Relaxed structures: C2/m Al2O3(100) on P-4m2 Si3Ge(210) [diamond structure (310)]

3 cells of Al2O3(100) on 1 of Si3Ge(210), with [001] along [001]; the film is strained by −0.7% and −2.0% in the plane and +1.6% along its normal. The learned potential PET-MAD placed the film on the substrate, for up to three pairs of terminations. DFT then relaxed up to 6 Å on each side of the interface, with the rest of the substrate held and the rest of the film rigid, and the same atoms of each slab alone.

The interface (48 Al, 13 Ge, 6 H, 72 O and 39 Si atoms), relaxed in r2SCAN+rVV10:
178
Lattice="5.496 0 0 0 8.6493 0 0 0 60.48" pbc="T T F"
H 2.479 3.709 6.983
H 4.026 5.462 7.415
H 0.542 6.645 7.87
H 1.049 2.549 7.953
H 4.925 0.759 8.065
Si 2.993 4.6 8.053
H 3.539 8.232 8.755
Ge 0.106 1.829 8.907
Si 1.391 6.06 8.949
Si 4.093 3.449 9.781
Si 2.689 7.753 9.876
Si 1.395 0.883 10.669
Ge 0 5.164 10.661
Si 2.749 2.6 11.521
Si 4.098 6.901 11.543
Ge 5.485 0.002 12.39
Si 1.411 4.33 12.395
Si 4.085 1.734 13.256
Si 2.752 6.053 13.269
Ge 0 3.46 14.123
Si 1.401 7.784 14.123
Si 2.748 0.865 14.988
Si 4.095 5.19 14.988
Si 1.401 2.595 15.853
Ge 0 6.919 15.853
Si 4.095 0 16.718
Si 2.748 4.325 16.718
Ge 0 1.73 17.583
Si 1.401 6.054 17.583
Si 4.095 3.46 18.448
Si 2.748 7.784 18.448
Si 1.401 0.865 19.313
Ge 0 5.19 19.313
Si 2.748 2.595 20.178
Si 4.095 6.919 20.178
Ge 0 0 21.043
Si 1.401 4.325 21.043
Si 4.095 1.73 21.908
Si 2.748 6.054 21.908
Ge 0 3.46 22.773
Si 1.401 7.784 22.773
Si 2.748 0.865 23.638
Si 4.095 5.19 23.638
Si 1.401 2.595 24.503
Ge 0 6.919 24.503
Si 2.713 4.335 25.333
Si 4.128 0.014 25.364
Ge 5.483 1.768 26.301
Si 1.389 6.051 26.252
Si 4.05 3.561 27.075
Si 2.826 7.729 27.07
Si 1.601 0.831 27.946
Ge 5.412 5.307 27.984
Si 2.705 2.717 28.838
Si 3.887 6.876 29.02
Ge 5.23 0.159 29.198
Si 0.887 3.944 29.679
Si 4.695 2.342 30.083
O 4.766 2.284 31.87
Al 0.997 4.241 32.146
O 1.886 2.573 32.249
O 2.172 5.624 32.244
O 5.189 5.566 32.199
O 5.143 8.323 32.184
O 2.071 8.41 32.192
Al 0.802 1.098 32.397
Al 0.897 6.965 32.421
Al 3.442 2.556 33.063
Al 3.69 5.516 33.088
Al 3.607 8.359 33.051
O 3.635 4.013 34.019
O 3.585 1.146 34.085
O 0.798 4.065 34.106
O 3.653 6.952 34.11
O 0.741 1.175 34.209
O 0.842 6.967 34.242
Al 0.821 2.651 35.133
Al 0.847 5.482 35.142
Al 0.831 8.397 35.221
Al 3.521 4.047 35.947
Al 3.504 1.171 35.967
O 2.343 2.621 35.979
O 2.364 5.477 35.99
Al 3.509 6.939 35.965
O 2.35 8.387 36.045
O 4.844 2.621 36.136
O 4.858 5.481 36.131
O 4.838 8.385 36.165
O 3.684 1.175 37.91
O 3.684 4.058 37.91
O 3.684 6.941 37.91
O 0.692 1.166 38.056
Al 5.025 2.608 38.082
O 0.692 4.049 38.056
Al 5.025 5.492 38.082
O 0.692 6.932 38.056
Al 5.025 8.375 38.082
Al 2.209 1.161 38.905
Al 2.209 4.045 38.905
Al 2.209 6.928 38.905
O 2.254 2.603 39.897
O 2.254 5.487 39.897
O 2.254 8.37 39.897
O 4.89 2.616 39.952
O 4.89 5.499 39.952
O 4.89 8.382 39.952
Al 4.934 1.175 40.944
Al 4.934 4.058 40.944
Al 4.934 6.941 40.944
O 0.957 1.169 41.789
Al 2.119 2.61 41.767
O 0.957 4.052 41.789
Al 2.119 5.493 41.767
O 0.957 6.935 41.789
Al 2.119 8.376 41.767
O 3.46 1.165 41.94
O 3.46 4.048 41.94
O 3.46 6.931 41.94
O 2.288 2.616 43.702
O 2.288 5.499 43.702
O 2.288 8.382 43.702
O 4.791 2.607 43.848
O 4.791 5.491 43.848
O 4.791 8.374 43.848
Al 3.629 1.167 43.875
Al 3.629 4.05 43.875
Al 3.629 6.933 43.875
Al 0.812 2.603 44.697
Al 0.812 5.486 44.697
Al 0.812 8.369 44.697
O 0.858 1.162 45.689
O 3.494 1.175 45.744
O 0.858 4.045 45.689
O 3.494 4.058 45.744
O 0.858 6.928 45.689
O 3.494 6.941 45.744
Al 3.537 2.616 46.736
Al 3.537 5.5 46.736
Al 3.537 8.383 46.736
Al 0.722 1.169 47.559
O 5.056 2.611 47.581
Al 0.722 4.052 47.559
O 5.056 5.494 47.581
Al 0.722 6.935 47.559
O 5.056 8.377 47.581
O 2.063 2.606 47.732
O 2.063 5.489 47.732
O 2.063 8.372 47.732
O 0.899 1.167 49.487
O 0.899 4.05 49.487
O 0.899 6.933 49.487
O 3.386 1.165 49.608
O 3.386 4.048 49.608
O 3.386 6.931 49.608
Al 2.231 2.607 49.686
Al 2.231 5.49 49.686
Al 2.231 8.373 49.686
Al 4.904 1.165 50.437
Al 4.904 4.048 50.437
Al 4.904 6.931 50.437
O 4.939 2.607 51.414
O 4.939 5.49 51.414
O 4.939 8.373 51.414
O 2.137 2.605 51.58
O 2.137 5.488 51.58
O 2.137 8.371 51.58
Al 2.155 1.164 52.607
Al 2.155 4.047 52.607
Al 2.155 6.93 52.607
Al 4.913 2.607 53.236
Al 4.913 5.49 53.236
Al 4.913 8.373 53.236
O 0.62 1.165 53.493
O 3.702 1.164 53.468
O 0.62 4.048 53.493
O 3.702 4.047 53.468
O 0.62 6.931 53.493
O 3.702 6.931 53.468

The strained slab of C2/m Al2O3(100) alone (48 Al and 72 O atoms), relaxed in r2SCAN+rVV10:
120
Lattice="5.496 0 0 0 8.6493 0 0 0 34.56" pbc="T T F"
O 2.053 2.601 6.631
O 5.129 2.601 6.604
O 2.053 5.484 6.631
O 5.129 5.484 6.604
O 2.052 8.367 6.632
O 5.129 8.367 6.605
Al 0.839 1.16 6.857
Al 0.839 4.043 6.857
Al 0.839 6.926 6.857
Al 3.598 2.601 7.493
Al 3.598 5.484 7.493
Al 3.598 8.367 7.493
O 3.616 1.16 8.517
O 3.616 4.043 8.517
O 3.616 6.926 8.517
O 0.814 1.16 8.679
O 0.814 4.043 8.679
O 0.814 6.926 8.679
Al 0.848 2.602 9.655
Al 0.848 5.485 9.655
Al 0.848 8.368 9.655
Al 3.522 1.16 10.413
Al 3.522 4.043 10.413
Al 3.522 6.926 10.413
O 2.368 2.602 10.478
O 2.368 5.485 10.478
O 2.368 8.368 10.478
O 4.853 2.601 10.604
O 4.853 5.484 10.604
O 4.853 8.367 10.604
O 3.69 1.162 12.369
O 3.69 4.045 12.369
O 3.69 6.928 12.369
O 0.697 1.154 12.516
Al 5.03 2.596 12.542
O 0.697 4.037 12.516
Al 5.03 5.479 12.542
O 0.697 6.92 12.516
Al 5.03 8.362 12.542
Al 2.214 1.149 13.365
Al 2.214 4.032 13.365
Al 2.214 6.915 13.365
O 2.259 2.591 14.357
O 4.896 2.604 14.412
O 2.259 5.474 14.357
O 4.896 5.487 14.412
O 2.259 8.357 14.357
O 4.896 8.37 14.412
Al 4.939 1.163 15.404
Al 4.939 4.046 15.404
Al 4.939 6.929 15.404
O 0.962 1.157 16.249
Al 2.124 2.598 16.227
O 0.962 4.04 16.249
Al 2.124 5.481 16.227
O 0.962 6.923 16.249
Al 2.124 8.364 16.227
O 3.465 1.152 16.4
O 3.465 4.035 16.4
O 3.465 6.919 16.4
O 2.293 2.604 18.162
O 2.293 5.487 18.162
O 2.293 8.37 18.162
Al 3.634 1.155 18.334
O 4.796 2.595 18.308
Al 3.634 4.038 18.334
O 4.796 5.478 18.308
Al 3.634 6.921 18.334
O 4.796 8.361 18.308
Al 0.818 2.591 19.157
Al 0.818 5.474 19.157
Al 0.818 8.357 19.157
O 0.863 1.15 20.149
O 0.863 4.033 20.149
O 0.863 6.916 20.149
O 3.499 1.162 20.204
O 3.499 4.045 20.204
O 3.499 6.928 20.204
Al 3.542 2.604 21.196
Al 3.542 5.487 21.196
Al 3.542 8.37 21.196
Al 0.728 1.156 22.019
O 5.062 2.599 22.041
Al 0.728 4.039 22.019
O 5.062 5.482 22.041
Al 0.728 6.923 22.019
O 5.062 8.365 22.041
O 2.069 2.594 22.192
O 2.069 5.477 22.192
O 2.069 8.36 22.192
O 0.905 1.155 23.947
O 0.905 4.038 23.947
O 0.905 6.921 23.947
O 3.391 1.153 24.068
Al 2.237 2.595 24.146
O 3.391 4.036 24.068
Al 2.237 5.478 24.146
O 3.391 6.919 24.068
Al 2.237 8.361 24.146
Al 4.91 1.153 24.897
Al 4.91 4.036 24.897
Al 4.91 6.919 24.897
O 4.945 2.595 25.874
O 4.945 5.478 25.874
O 4.945 8.361 25.874
O 2.143 2.593 26.04
O 2.143 5.476 26.04
O 2.143 8.359 26.04
Al 2.16 1.152 27.067
Al 2.16 4.035 27.067
Al 2.16 6.918 27.067
Al 4.918 2.595 27.696
Al 4.918 5.478 27.696
Al 4.918 8.361 27.696
O 3.707 1.152 27.928
O 3.707 4.035 27.928
O 3.707 6.918 27.928
O 0.625 1.153 27.953
O 0.625 4.036 27.953
O 0.625 6.919 27.953
